Relaxed surfaces of LaOI (P4/nmm)

Miller indices refer to the conventional cell with roughly a = 4.1 Å, c = 9.1 Å. A slab's termination, or an adsorbate's site, needn't be the most stable one. Unless it was free, the lattice is the bulk crystal's, which may come from another functional.

A (001) slab (4 I, 4 La and 4 O atoms), relaxed in r2SCAN+rVV10:
12
Lattice="4.1124 0 0 0 4.1124 0 0 0 30.4017" pbc="T T F"
I 3.084 3.084 7.483
La 1.028 1.028 9.38
O 3.084 1.028 10.584
O 1.028 3.084 10.584
La 3.084 3.084 11.788
I 1.028 1.028 13.667
I 3.084 3.084 16.734
La 1.028 1.028 18.614
O 3.084 1.028 19.818
O 1.028 3.084 19.818
La 3.084 3.084 21.022
I 1.028 1.028 22.919

A (001) slab (6 I, 6 La and 6 O atoms), relaxed in r2SCAN+rVV10 with the first 6 atoms held:
18
Lattice="4.1124 0 0 0 4.1124 0 0 0 39.1492" pbc="T T F"
I 3.084 3.084 16.567
La 1.028 1.028 18.393
O 3.084 1.028 19.575
O 1.028 3.084 19.575
La 3.084 3.084 20.756
I 1.028 1.028 22.582
I 3.084 3.084 7.301
La 1.028 1.028 9.201
O 3.084 1.028 10.405
O 1.028 3.084 10.405
La 3.084 3.084 11.609
I 1.028 1.028 13.494
I 3.084 3.084 25.655
La 1.028 1.028 27.54
O 3.084 1.028 28.744
O 1.028 3.084 28.744
La 3.084 3.084 29.948
I 1.028 1.028 31.848
